Relaxed surfaces of GeZn2Se4 (I-4)

Miller indices refer to the conventional cell with roughly a = 5.6 Å, c = 11.1 Å. A slab's termination, or an adsorbate's site, needn't be the most stable one. Unless it was free, the lattice is the bulk crystal's, which may come from another functional.

A (001) slab (6 Ge, 24 Se and 12 Zn atoms), relaxed in r2SCAN with the first 24 atoms held:
42
Lattice="7.7563 0 0 0 7.7563 0 0 0 30.6244" pbc="T T F"
Se 2 0.128 11.207
Se 1.878 3.751 11.207
Se 5.878 4.006 11.207
Se 5.756 7.629 11.207
Zn 5.817 1.939 12.531
Zn 1.939 5.817 12.531
Se 0.128 1.878 13.856
Se 3.751 2 13.856
Se 4.006 5.756 13.856
Se 7.629 5.878 13.856
Ge 0 0 15.312
Zn 3.878 0 15.312
Zn 0 3.878 15.312
Ge 3.878 3.878 15.312
Se 5.878 0.128 16.769
Se 5.756 3.751 16.769
Se 2 4.006 16.769
Se 1.878 7.629 16.769
Zn 1.939 1.939 18.093
Zn 5.817 5.817 18.093
Se 4.006 1.878 19.417
Se 7.629 2 19.417
Se 0.128 5.756 19.417
Se 3.751 5.878 19.417
Zn 5.817 5.817 8.054
Se 3.878 1.842 8.209
Se 0 2.036 8.209
Se 0.279 5.764 8.319
Se 3.6 5.871 8.319
Ge 3.86 0.137 9.743
Ge 0.018 3.741 9.743
Zn 0.009 0.184 9.75
Zn 3.869 3.695 9.75
Ge 0.137 3.896 20.882
Zn 3.695 3.887 20.875
Zn 0.183 7.748 20.875
Ge 3.741 7.739 20.882
Se 5.871 4.157 22.306
Se 5.764 7.478 22.306
Se 2.036 0 22.416
Se 1.842 3.878 22.416
Zn 5.817 1.939 22.577

A (110) slab (8 Ge, 32 Se and 16 Zn atoms), relaxed in r2SCAN:
56
Lattice="7.7563 0 0 0 11.123 0 0 0 29.5744" pbc="T T F"
Se 7.755 9.615 6.889
Zn 5.976 8.376 7.534
Se 3.689 9.195 7.469
Se 5.94 5.978 7.982
Se 5.694 1.346 8.721
Se 2.273 7.519 8.696
Zn 0.038 11.039 8.77
Se 1.98 1.396 8.866
Ge 3.767 11.105 9.095
Zn 3.974 5.928 9.342
Ge 7.655 6.173 9.672
Zn 5.749 2.682 10.758
Se 0.021 4.079 10.79
Se 3.693 4.123 10.896
Zn 2.068 8.549 10.99
Se 7.689 9.7 10.953
Se 4.139 9.763 11.041
Se 5.766 6.95 12.635
Ge 7.744 0.037 12.818
Se 1.873 1.507 12.773
Ge 3.855 5.522 12.822
Zn 0.018 5.443 12.863
Se 1.98 6.976 12.902
Zn 3.889 0.116 12.955
Se 5.9 1.545 12.961
Se 3.998 4.105 14.713
Zn 5.837 8.343 14.708
Se 0.133 9.669 14.673
Zn 1.919 2.782 14.867
Se 7.624 4.108 14.901
Se 3.759 9.667 14.861
Zn 3.868 5.677 16.619
Se 1.857 7.106 16.613
Se 5.776 1.414 16.672
Zn 7.739 11.004 16.711
Ge 0.012 5.599 16.757
Se 5.883 7.068 16.801
Ge 3.901 11.084 16.753
Se 1.99 1.389 16.94
Se 3.617 4.201 18.533
Zn 5.688 2.988 18.585
Se 0.067 4.139 18.621
Se 4.063 9.684 18.678
Zn 2.008 8.243 18.817
Se 7.735 9.64 18.785
Ge 0.101 0.612 19.903
Zn 3.783 0.367 20.232
Ge 3.989 5.543 20.479
Se 5.776 6.957 20.708
Zn 7.718 5.478 20.804
Se 5.483 1.958 20.878
Se 2.062 6.908 20.853
Se 1.816 0.417 21.592
Zn 1.78 2.814 22.04
Se 4.067 3.633 22.106
Se 0.001 4.054 22.686

A (001) slab (6 Ge, 24 Se and 12 Zn atoms), relaxed in r2SCAN with the first 20 atoms held:
42
Lattice="7.7563 0 0 0 7.7563 0 0 0 29.3003" pbc="T T F"
Se 2 0.128 11.207
Se 1.878 3.751 11.207
Se 5.878 4.006 11.207
Se 5.756 7.629 11.207
Zn 5.817 1.939 12.531
Zn 1.939 5.817 12.531
Se 0.128 1.878 13.856
Se 3.751 2 13.856
Se 4.006 5.756 13.856
Se 7.629 5.878 13.856
Ge 0 0 15.312
Zn 3.878 0 15.312
Zn 0 3.878 15.312
Ge 3.878 3.878 15.312
Se 5.878 0.128 16.769
Se 5.756 3.751 16.769
Se 2 4.006 16.769
Se 1.878 7.629 16.769
Zn 1.939 1.939 18.093
Zn 5.817 5.817 18.093
Se 4.753 3.016 7.437
Zn 5.535 5.241 7.649
Se 0.369 2.006 8.244
Se 0.015 5.748 8.239
Se 3.531 6.25 8.322
Zn 2.783 2.161 8.393
Ge 3.87 0.404 9.744
Ge 0.016 3.87 9.739
Zn 3.906 4.237 9.709
Zn 0.017 0.03 9.803
Se 4.085 1.926 19.253
Se 7.55 1.951 19.253
Se 0.167 5.71 19.487
Se 3.711 5.926 19.487
Zn 7.504 0.026 20.812
Ge 4.002 0.159 20.833
Ge 7.632 3.719 20.831
Zn 4.13 3.853 20.81
Se 1.938 0.752 22.192
Se 1.939 3.129 22.19
Se 5.682 0.041 22.384
Se 5.951 3.838 22.383

A (103) slab (4 Ge, 16 Se and 8 Zn atoms), relaxed in r2SCAN with the first 12 atoms held:
28
Lattice="5.4846 0 0 -2.7423 9.9303 0 0 0 25.4673" pbc="T T F"
Zn 2.742 3.958 10.406
Se 1.238 5.87 10.871
Zn 2.742 7.787 11.174
Se 1.324 9.775 11.428
Ge 0 1.686 11.942
Se 4.247 3.677 12.354
Se -1.324 7.282 13.113
Zn 0 9.344 13.477
Se 1.238 1.326 13.943
Zn 2.742 3.243 14.245
Se 1.324 5.231 14.5
Ge 2.742 7.072 15.013
Se 1.259 6.519 6.928
Se 4.192 0.625 7.111
Zn 2.324 8.513 7.739
Zn -0.291 2.199 8.402
Se 4.044 4.34 8.377
Ge -0.004 6.211 8.805
Se -1.237 8.223 9.313
Se 1.446 1.868 10.085
Se 1.57 9.124 15.441
Se 4.154 2.704 16.219
Zn 0.019 4.869 16.554
Zn -0.228 8.764 16.922
Se -1.524 6.739 17.084
Ge 2.38 2.576 17.711
Se 1.615 0.533 18.334
Se 1.298 4.342 18.603

A (105) slab (5 Ge, 20 Se and 10 Zn atoms), relaxed in r2SCAN with the first 14 atoms held:
35
Lattice="5.4846 0 0 -2.7423 14.7964 0 0 0 24.8177" pbc="T T F"
Se 1.238 3.414 10.668
Ge 2.742 13.895 10.847
Se -1.324 9.412 11.093
Zn 2.742 5.226 11.362
Se 4.247 0.96 11.663
Zn 0 11.354 11.877
Se 1.324 7.118 12.023
Se -1.504 13.128 12.729
Ge 2.742 8.812 12.908
Se 4.161 4.33 13.154
Zn 2.742 0.144 13.423
Se 1.504 10.674 13.725
Zn 0 6.271 13.939
Se 1.324 2.035 14.085
Se 1.299 4.922 6.931
Se 3.931 2.665 7.811
Se 1.549 8.897 7.762
Zn 2.383 6.767 8.081
Zn 0.034 1.125 8.219
Ge 0.042 4.365 8.764
Se -1.202 14.429 9.004
Zn 2.478 10.023 9.5
Se 4.232 6.156 9.609
Zn 2.79 1.74 9.856
Se 1.346 12.192 9.922
Se 3.938 8.054 14.817
Ge 2.709 3.814 15.063
Zn -0.27 10.042 15.186
Se 1.342 13.965 15.207
Se 1.379 5.567 15.797
Zn -0.08 1.415 16.012
Ge -0.454 13.572 16.638
Se 3.941 3.067 16.876
Se -1.118 11.404 16.907
Se 1.147 0.26 17.853
